Relaxed structures: Fm-3m NbN(100) on Pm-3n V3Ge(100)

5 cells of NbN(100) on 2 of V3Ge(100), with [031] along [011]; the film is strained by −4.0% and −4.0% in the plane and +1.7% along its normal. The learned potential PET-MAD placed the film on the substrate, for up to three pairs of terminations. DFT then relaxed up to 6 Å on each side of the interface, with the rest of the substrate held and the rest of the film rigid, and the same atoms of each slab alone.

The interface (10 Ge, 30 N, 30 Nb and 30 V atoms), relaxed in r2SCAN+rVV10:
100
Lattice="4.7298 4.7298 0 -4.7298 4.7298 0 0 0 38.4" pbc="T T F"
V -0.006 2.364 6.972
V -0.006 7.093 6.972
Ge -0.003 4.729 7.914
Ge 4.727 4.729 7.914
V -2.367 3.496 8.119
V 2.363 3.496 8.119
V -2.367 5.96 8.131
V 2.363 5.96 8.131
V 0.002 2.365 9.097
V 0.002 7.095 9.097
Ge -2.363 2.367 10.45
Ge 2.367 2.367 10.45
V -3.541 4.731 10.375
V -1.185 4.732 10.375
V 1.189 4.731 10.375
V 3.545 4.732 10.375
V 0.003 2.365 11.574
V 0.003 7.095 11.574
Ge 0 0 12.727
V -2.361 3.558 12.731
Ge 0.007 4.731 12.728
V -2.361 5.902 12.731
V 2.364 3.557 12.754
V 2.373 5.905 12.756
V 0.005 2.365 13.949
V 0.005 7.095 13.97
Ge 2.369 2.41 15.065
V -3.56 4.725 15.071
V -1.159 4.734 15.075
V 1.194 4.737 15.097
V 3.547 4.725 15.097
Ge 2.372 7.051 15.07
V 0.006 2.367 16.437
V 0.005 7.098 16.38
V -2.295 3.603 17.214
V -2.42 5.862 17.206
Ge 0 4.773 17.347
Ge 0.017 9.422 17.343
V 2.246 3.467 17.673
V 2.501 5.989 17.674
Nb 0.013 2.354 19.259
Nb -2.893 3.33 19.614
Nb -1.813 6.107 19.605
Nb 3.789 4.243 19.768
Nb 0.966 5.197 19.773
N 1.873 3.242 19.904
N 2.883 6.197 19.906
N 0.011 7.084 20.125
N -0.931 4.129 20.153
N -3.772 5.311 20.154
N 3.808 4.278 22.026
N 0.947 5.163 22.029
N -2.843 3.295 22.051
N -1.863 6.144 22.052
Nb 1.922 3.279 22.288
Nb -0.969 4.227 22.3
Nb -3.736 5.214 22.3
Nb 2.834 6.161 22.289
Nb 0.011 7.085 22.302
N 0.013 2.356 22.386
Nb 3.769 4.226 24.23
Nb 0.986 5.214 24.231
Nb -2.805 3.303 24.31
Nb -1.899 6.136 24.311
N 1.908 3.315 24.605
N -0.901 4.293 24.626
N -3.802 5.144 24.626
N 2.846 6.124 24.605
Nb 0.012 2.351 24.688
N 0.013 7.085 24.663
N 0.014 2.357 26.819
N -2.824 3.303 26.819
Nb 1.906 3.304 26.817
N 3.798 4.249 26.819
Nb -0.932 4.25 26.817
Nb -3.77 5.196 26.817
N 0.96 5.195 26.819
N -1.878 6.141 26.819
Nb 2.852 6.142 26.817
Nb 0.014 7.088 26.817
N 1.909 3.304 29.007
N -0.929 4.25 29.007
N -3.766 5.196 29.007
N 2.855 6.142 29.007
N 0.017 7.088 29.007
Nb 0.017 2.36 29.267
Nb -2.821 3.306 29.267
Nb 3.801 4.252 29.267
Nb 0.963 5.198 29.267
Nb -1.875 6.144 29.267
Nb 1.911 3.299 31.198
Nb -0.927 4.245 31.198
Nb -3.764 5.191 31.198
Nb 2.857 6.137 31.198
Nb 0.019 7.083 31.198
N 0.02 2.354 31.52
N -2.818 3.3 31.52
N 3.803 4.246 31.52
N 0.965 5.192 31.52
N -1.872 6.138 31.52

The strained slab of Fm-3m NbN(100) alone (30 N and 30 Nb atoms), relaxed in r2SCAN+rVV10:
60
Lattice="4.7298 4.7298 0 -4.7298 4.7298 0 0 0 25.6" pbc="T T F"
N 1.907 3.292 6.804
N -0.931 4.237 6.804
N -3.768 5.184 6.804
N 2.853 6.129 6.804
N 0.015 7.075 6.804
Nb 0.015 2.345 7.176
Nb -2.823 3.292 7.176
Nb 3.799 4.237 7.176
Nb 0.961 5.183 7.176
Nb -1.877 6.129 7.176
Nb 1.908 3.292 9.148
Nb -0.93 4.238 9.148
Nb -3.768 5.184 9.148
Nb 2.854 6.13 9.148
Nb 0.016 7.076 9.148
N 0.016 2.346 9.364
N -2.822 3.292 9.364
N 3.8 4.238 9.364
N 0.962 5.184 9.364
N -1.876 6.13 9.364
N 1.909 3.292 11.417
N -0.929 4.238 11.417
N -3.767 5.184 11.417
N 2.855 6.13 11.417
N 0.017 7.076 11.417
Nb 0.017 2.346 11.812
Nb -2.821 3.292 11.812
Nb 3.801 4.238 11.812
Nb 0.963 5.184 11.812
Nb -1.875 6.13 11.812
N 0.018 2.345 13.924
N -2.82 3.291 13.924
Nb 1.91 3.292 13.923
Nb -0.928 4.238 13.923
N 3.802 4.237 13.924
Nb -3.766 5.184 13.923
N 0.964 5.183 13.924
N -1.874 6.129 13.924
Nb 2.856 6.13 13.923
Nb 0.018 7.076 13.923
N 1.913 3.292 16.113
N -0.925 4.238 16.113
N -3.762 5.184 16.113
N 2.859 6.13 16.113
N 0.021 7.076 16.113
Nb 0.021 2.348 16.372
Nb -2.817 3.294 16.372
Nb 3.805 4.24 16.372
Nb 0.967 5.186 16.372
Nb -1.871 6.132 16.372
Nb 1.915 3.287 18.303
Nb -0.923 4.233 18.303
Nb -3.76 5.179 18.303
Nb 2.861 6.125 18.303
Nb 0.023 7.071 18.303
N 0.023 2.342 18.625
N -2.814 3.288 18.625
N 3.807 4.234 18.625
N 0.969 5.18 18.625
N -1.868 6.126 18.625

The interface (10 Ge, 30 N, 30 Nb and 30 V atoms), relaxed in r2SCAN+rVV10:
100
Lattice="4.7298 4.7298 0 -4.7298 4.7298 0 0 0 38.4" pbc="T T F"
Ge 2.359 2.367 7.232
Ge 2.359 7.096 7.232
V -3.697 4.729 7.301
V -1.036 4.729 7.3
V 1.033 4.729 7.301
V 3.694 4.729 7.3
V -0.003 2.366 8.27
V -0.003 7.096 8.27
V -2.367 3.553 9.564
V 2.363 3.553 9.564
Ge -0.003 4.73 9.633
Ge 4.727 4.73 9.633
V -2.369 5.908 9.564
V 2.361 5.908 9.564
V 0 2.365 10.719
V 0 7.095 10.719
Ge -2.365 2.365 11.916
Ge 2.365 2.365 11.916
V -3.547 4.73 11.916
V -1.182 4.73 11.916
V 1.182 4.73 11.916
V 3.547 4.73 11.916
V -0.004 2.397 13.125
V 0.003 7.061 13.125
Ge -4.729 4.729 14.18
V -2.346 3.527 14.277
V 2.349 3.54 14.275
V -2.347 5.916 14.275
V 2.348 5.932 14.275
Ge 0 4.729 14.402
V -0.003 2.373 15.504
V 0 7.083 15.506
V -3.481 4.699 16.41
V 3.476 4.76 16.405
Ge 2.362 2.363 16.592
Ge 2.363 7.094 16.655
V 1.147 4.633 17.016
V -1.145 4.818 17.001
V 0.102 1.621 17.758
V -0.113 7.845 17.759
N 1.336 4.317 18.949
N -1.339 5.156 18.937
Nb 2.361 2.37 19.406
N 0.361 1.442 19.676
Nb -3.134 4.366 19.742
Nb 3.128 5.106 19.75
N -0.369 8.032 19.676
N -2.37 2.371 19.791
Nb -0.458 3.442 19.841
Nb 0.447 6.032 19.843
Nb 0.611 1.454 21.765
Nb -0.617 8.019 21.769
Nb -2.368 2.371 21.889
Nb 1.425 4.215 21.946
Nb -1.431 5.256 21.947
N -3.383 4.22 22.032
N 3.378 5.254 22.035
N -0.496 3.293 22.133
N 0.489 6.179 22.132
N 2.361 2.369 22.458
N 0.473 1.41 24.214
N 1.416 4.304 24.234
N -1.426 5.17 24.242
N -0.475 8.064 24.194
N -2.366 2.371 24.292
Nb 2.366 2.376 24.564
Nb -0.436 3.29 24.568
Nb -3.332 4.264 24.573
Nb 3.321 5.204 24.573
Nb 0.431 6.185 24.566
Nb 0.47 1.424 26.692
Nb -2.368 2.37 26.692
N 2.362 2.368 26.693
N -0.476 3.314 26.693
N -3.314 4.26 26.693
Nb 1.416 4.261 26.692
Nb -1.422 5.207 26.692
N 3.308 5.206 26.693
N 0.47 6.152 26.693
Nb -0.476 8.045 26.692
N 0.474 1.424 28.881
N -2.364 2.37 28.881
N 1.42 4.262 28.881
N -1.418 5.208 28.881
N -0.472 8.045 28.881
Nb 2.365 2.371 29.141
Nb -0.473 3.317 29.141
Nb -3.311 4.263 29.141
Nb 3.311 5.209 29.141
Nb 0.473 6.155 29.141
Nb 0.476 1.419 31.072
Nb -2.362 2.365 31.072
Nb 1.422 4.256 31.072
Nb -1.416 5.202 31.072
Nb -0.47 8.04 31.072
N -0.47 3.311 31.394
N -3.308 4.257 31.394
N 3.314 5.203 31.394
N 0.476 6.149 31.394
N -2.362 7.095 31.394
